Relaxed structures from a DFT study of a vacancy of Ga next to a vacancy of P in GaP (F-43m)

They can include metastable forms, forms that only their symmetry keeps from distorting, and reference structures, such as a clean host or a free molecule. Many lattices were held, and may come from another functional. Learned potentials proposed many of the starting structures, and made any amorphous part.

A supercell with the defect (107 Ga and 107 P atoms, charge -1, net moment 1 μB), relaxed in HSE06:
214
Lattice="0 0 16.3558 0 16.3559 0 -16.3559 0 0" pbc="T T T"
Ga -5.457 -0.001 0
Ga -10.921 5.437 0.005
Ga -0.011 10.901 0.001
Ga -13.713 2.644 0.067
P -15.144 1.219 1.23
P -4.069 1.379 1.314
P -14.971 12.284 1.31
P -9.549 1.366 1.359
P -12.287 4.071 1.351
P -6.812 4.088 1.357
P -1.355 4.066 1.354
P -14.992 6.807 1.359
P -9.545 6.811 1.36
P -4.086 6.809 1.362
P -12.267 9.543 1.356
P -6.817 9.54 1.365
P -1.36 9.528 1.359
P -9.547 12.272 1.361
P -4.095 12.266 1.381
P -12.289 15.004 1.352
P -6.826 14.998 1.358
Ga -13.672 0.109 2.623
Ga -16.256 2.682 2.632
Ga -8.191 0.008 2.722
Ga -10.918 2.732 2.722
Ga -5.442 2.723 2.715
Ga -13.627 5.437 2.723
Ga -8.178 5.449 2.723
Ga -2.704 5.432 2.703
Ga -16.349 8.164 2.723
Ga -10.906 8.176 2.724
Ga -5.449 8.172 2.72
Ga -13.626 10.909 2.718
Ga -8.186 10.908 2.72
Ga -2.724 10.88 2.713
Ga -5.477 13.635 2.72
Ga -10.923 13.654 2.702
Ga -2.826 0.096 2.804
Ga -16.186 13.477 2.877
P -12.272 1.359 4.082
P -6.812 1.364 4.081
P -1.323 1.368 4.055
P -15 4.085 4.083
P -9.541 4.089 4.087
P -4.082 4.087 4.08
P -12.268 6.814 4.087
P -6.813 6.814 4.087
P -1.363 6.809 4.085
P -14.992 9.543 4.082
P -9.542 9.543 4.087
P -4.09 9.54 4.089
P -12.267 12.275 4.081
P -6.82 12.266 4.09
P -1.386 12.259 4.096
P -14.972 15.045 4.071
P -9.548 14.995 4.085
P -4.095 14.975 4.091
Ga -10.91 0.01 5.442
Ga -13.628 2.73 5.437
Ga -8.18 2.728 5.45
Ga -2.718 2.718 5.435
Ga -16.349 5.445 5.444
Ga -5.447 5.447 5.447
Ga -8.178 8.177 5.45
Ga -2.722 8.171 5.447
Ga -10.908 10.908 5.448
Ga -13.627 13.638 5.446
Ga -8.186 13.636 5.448
Ga -5.462 0.011 5.46
Ga -0.011 -0.001 5.456
Ga -10.905 5.45 5.452
Ga -13.628 8.175 5.451
Ga -16.343 10.89 5.466
Ga -5.453 10.905 5.45
Ga -2.723 13.643 5.476
P -14.993 1.364 6.808
P -9.542 1.363 6.814
P -4.082 1.363 6.811
P -12.269 4.088 6.816
P -6.813 4.089 6.813
P -1.359 4.083 6.809
P -14.994 6.814 6.815
P -9.541 6.816 6.814
P -4.087 6.814 6.813
P -12.267 9.543 6.813
P -6.814 9.542 6.814
P -1.366 9.537 6.819
P -14.992 12.274 6.813
P -9.543 12.269 6.814
P -4.09 12.267 6.816
P -12.267 15 6.813
P -6.817 14.991 6.816
P -1.36 14.996 6.828
Ga -13.636 0.002 8.182
Ga -8.182 0.004 8.182
Ga -2.725 0.009 8.192
Ga -10.909 2.724 8.182
Ga -5.45 2.728 8.179
Ga 0 2.722 8.182
Ga -13.633 5.446 8.182
Ga -2.724 5.447 8.177
Ga -8.179 5.45 8.179
Ga -16.352 8.172 8.183
Ga -10.905 8.177 8.179
Ga -5.45 8.178 8.178
Ga -13.628 10.905 8.181
Ga -8.178 10.906 8.179
Ga -2.722 10.909 8.185
Ga -16.349 13.632 8.192
Ga -10.906 13.632 8.179
Ga -5.448 13.636 8.184
P -12.273 1.364 9.546
P -6.815 1.363 9.541
P -1.36 1.364 9.549
P -14.993 4.084 9.546
P -9.543 4.089 9.541
P -4.087 4.088 9.541
P -12.268 6.814 9.542
P -6.814 6.816 9.54
P -1.36 6.811 9.545
P -14.993 9.541 9.542
P -9.541 9.542 9.54
P -4.087 9.543 9.542
P -12.268 12.269 9.542
P -6.813 12.269 9.541
P -1.363 12.271 9.547
P -14.992 14.996 9.549
P -9.545 14.996 9.544
P -4.086 14.994 9.547
Ga -16.351 0.005 10.931
Ga -5.444 0.009 10.911
Ga -13.649 2.708 10.93
Ga -8.182 2.724 10.908
Ga -2.723 2.73 10.919
Ga -10.911 5.445 10.91
Ga -0.006 5.436 10.92
Ga -5.451 5.451 10.905
Ga -13.633 8.173 10.909
Ga -8.179 8.177 10.905
Ga -2.724 8.179 10.908
Ga -16.348 10.912 10.911
Ga -10.905 10.905 10.905
Ga -5.447 10.909 10.909
Ga -13.627 13.633 10.918
Ga -8.178 13.633 10.907
Ga -2.704 13.653 10.924
Ga -10.92 16.351 10.918
P -14.999 1.357 12.298
P -9.549 1.365 12.27
P -4.082 1.358 12.271
P -12.273 4.085 12.271
P -6.816 4.088 12.268
P -1.351 4.069 12.286
P -14.993 6.809 12.272
P -9.543 6.814 12.267
P -4.087 6.815 12.267
P -12.269 9.541 12.268
P -6.813 9.543 12.267
P -1.359 9.548 12.272
P -14.999 12.273 12.271
P -9.541 12.27 12.267
P -4.081 12.276 12.269
P -12.286 15.005 12.285
P -6.812 14.999 12.269
P -1.356 15.002 12.29
Ga -8.184 0.003 13.632
Ga -10.931 2.708 13.648
Ga -5.437 2.73 13.626
Ga -13.649 5.426 13.648
Ga -8.182 5.447 13.632
Ga -2.723 5.437 13.625
Ga -10.909 8.174 13.632
Ga -5.45 8.177 13.628
Ga 0 8.174 13.634
Ga -13.628 10.919 13.626
Ga -8.179 10.906 13.628
Ga -2.717 10.921 13.639
Ga -10.918 13.634 13.624
Ga -5.44 13.641 13.634
Ga -2.631 0.103 13.676
Ga -0.067 2.643 13.713
Ga -16.257 13.723 13.675
Ga -13.713 16.289 13.711
P -12.3 1.358 14.998
P -6.813 1.367 14.989
P -14.999 4.058 14.998
P -9.549 4.086 14.991
P -4.082 4.085 14.998
P -12.273 6.81 14.992
P -6.815 6.815 14.993
P -1.36 6.807 14.991
P -14.993 9.548 14.991
P -9.542 9.542 14.992
P -4.082 9.545 14.992
P -12.271 12.273 14.997
P -6.812 12.275 14.992
P -1.324 12.301 14.989
P -9.549 14.997 14.99
P -4.067 15.041 14.978
P -1.228 1.215 15.141
P -15.143 15.126 15.136
Ga -13.671 13.733 16.247
Ga -10.929 0.008 16.348
Ga -2.63 2.68 16.253
Ga -5.444 5.445 16.346
Ga -2.725 8.165 16.347
Ga -10.91 10.914 16.346
Ga -5.461 10.897 16.345
Ga -8.191 13.634 16.348
Ga -2.818 13.558 16.268
Ga -8.183 2.724 16.353
Ga -16.351 5.425 16.35
Ga -13.636 8.174 16.354
Ga -8.182 8.174 16.352
